Relaxed surfaces of SrTaN2 (R-3m)

Miller indices refer to the conventional cell with roughly a = 3.2 Å, c = 17.7 Å. A slab's termination, or an adsorbate's site, needn't be the most stable one. Unless it was free, the lattice is the bulk crystal's, which may come from another functional.

A (10-14) slab (12 N, 6 Sr and 6 Ta atoms), relaxed in r2SCAN:
24
Lattice="3.22 0 0 0 6.9458 0 0 0 27.5251" pbc="T T F"
Sr 1.61 2.354 7.644
N 0 4.552 7.797
N 0 0.396 7.996
Ta 1.61 5.887 8.128
N 1.61 5.936 10.073
Ta 0 0.575 10.27
N 1.61 1.955 10.305
Sr 0 3.862 10.267
N 0 0.501 12.428
Ta 1.61 1.966 12.59
Sr 1.61 5.441 12.584
N 0 3.432 12.783
N 1.61 2.021 14.742
Sr 0 0.012 14.941
Ta 0 3.487 14.935
N 1.61 4.952 15.097
N 0 3.498 17.22
Sr 1.61 1.591 17.258
Ta 1.61 4.878 17.255
N 0 6.463 17.452
Ta 0 6.512 19.397
N 1.61 5.057 19.529
N 1.61 0.901 19.728
Sr 0 3.099 19.881

A (10-14) slab with N4Ta2 beyond the crystal's formula (20 N, 8 Sr and 10 Ta atoms), relaxed in r2SCAN:
38
Lattice="6.4399 0 0 0 6.9458 0 0 0 25.1697" pbc="T T F"
Sr 1.61 2.399 7.499
N 0.028 4.769 7.775
N 3.192 4.769 7.775
Ta 1.61 5.921 8.122
Ta 4.83 6.034 8.128
N 0.006 0.513 8.18
N 3.214 0.513 8.18
Sr 3.259 3.846 10.135
Sr 6.4 3.846 10.135
N 1.61 5.967 10.099
N 4.83 5.955 10.058
Ta 0.024 0.609 10.254
Ta 3.196 0.609 10.254
N 1.61 1.982 10.284
N 4.83 1.928 10.465
N 3.235 0.506 12.441
N 6.425 0.506 12.441
Ta 1.61 1.98 12.585
Ta 4.83 1.98 12.585
Sr 1.61 5.453 12.585
Sr 4.83 5.453 12.585
N 3.235 3.454 12.729
N 6.425 3.454 12.729
N 4.83 2.033 14.705
N 1.61 1.978 14.885
Ta 0.024 3.352 14.916
Ta 3.196 3.352 14.916
Sr 3.259 0.114 15.035
Sr 6.4 0.114 15.035
N 1.61 4.939 15.071
N 4.83 4.951 15.112
N 0.006 3.448 16.99
N 3.214 3.448 16.99
Ta 4.83 4.872 17.042
Ta 1.61 4.985 17.048
N 0.028 6.137 17.395
N 3.192 6.137 17.395
Sr 1.61 1.561 17.671

A (10-14) slab with Sr2 beyond the crystal's formula (20 N, 12 Sr and 10 Ta atoms), relaxed in r2SCAN:
42
Lattice="6.4399 0 0 0 6.9458 0 0 0 29.5324" pbc="T T F"
Sr 0 5.085 7.477
Sr 1.615 1.349 9.624
Sr 4.825 1.349 9.624
N 0 3.66 9.795
N 3.22 3.564 10
N 0 6.389 10.213
Ta 1.684 4.916 10.31
Ta 4.756 4.916 10.31
N 3.22 6.359 10.294
N 1.578 4.982 12.287
N 4.862 4.982 12.287
Sr 0 2.851 12.39
Sr 3.22 2.893 12.437
Ta 0 6.485 12.356
N 1.624 0.968 12.5
N 4.816 0.968 12.5
Ta 3.22 6.574 12.523
N 0 6.51 14.592
N 3.22 6.451 14.619
Ta 1.61 1.005 14.766
Ta 4.83 1.005 14.766
Sr 1.61 4.478 14.766
Sr 4.83 4.478 14.766
N 3.22 2.446 14.941
N 0 2.505 14.914
N 1.596 1.042 17.032
N 4.844 1.042 17.032
Ta 0 2.383 17.01
Sr 0 6.064 17.096
Sr 3.22 6.105 17.143
Ta 3.22 2.471 17.176
N 1.642 3.975 17.246
N 4.798 3.975 17.246
N 0 2.597 19.238
Ta 1.536 4.041 19.223
Ta 4.904 4.041 19.223
N 3.22 2.567 19.319
N 0 5.392 19.533
N 3.22 5.296 19.737
Sr 1.605 0.662 19.909
Sr 4.835 0.662 19.909
Sr 3.22 3.872 22.055
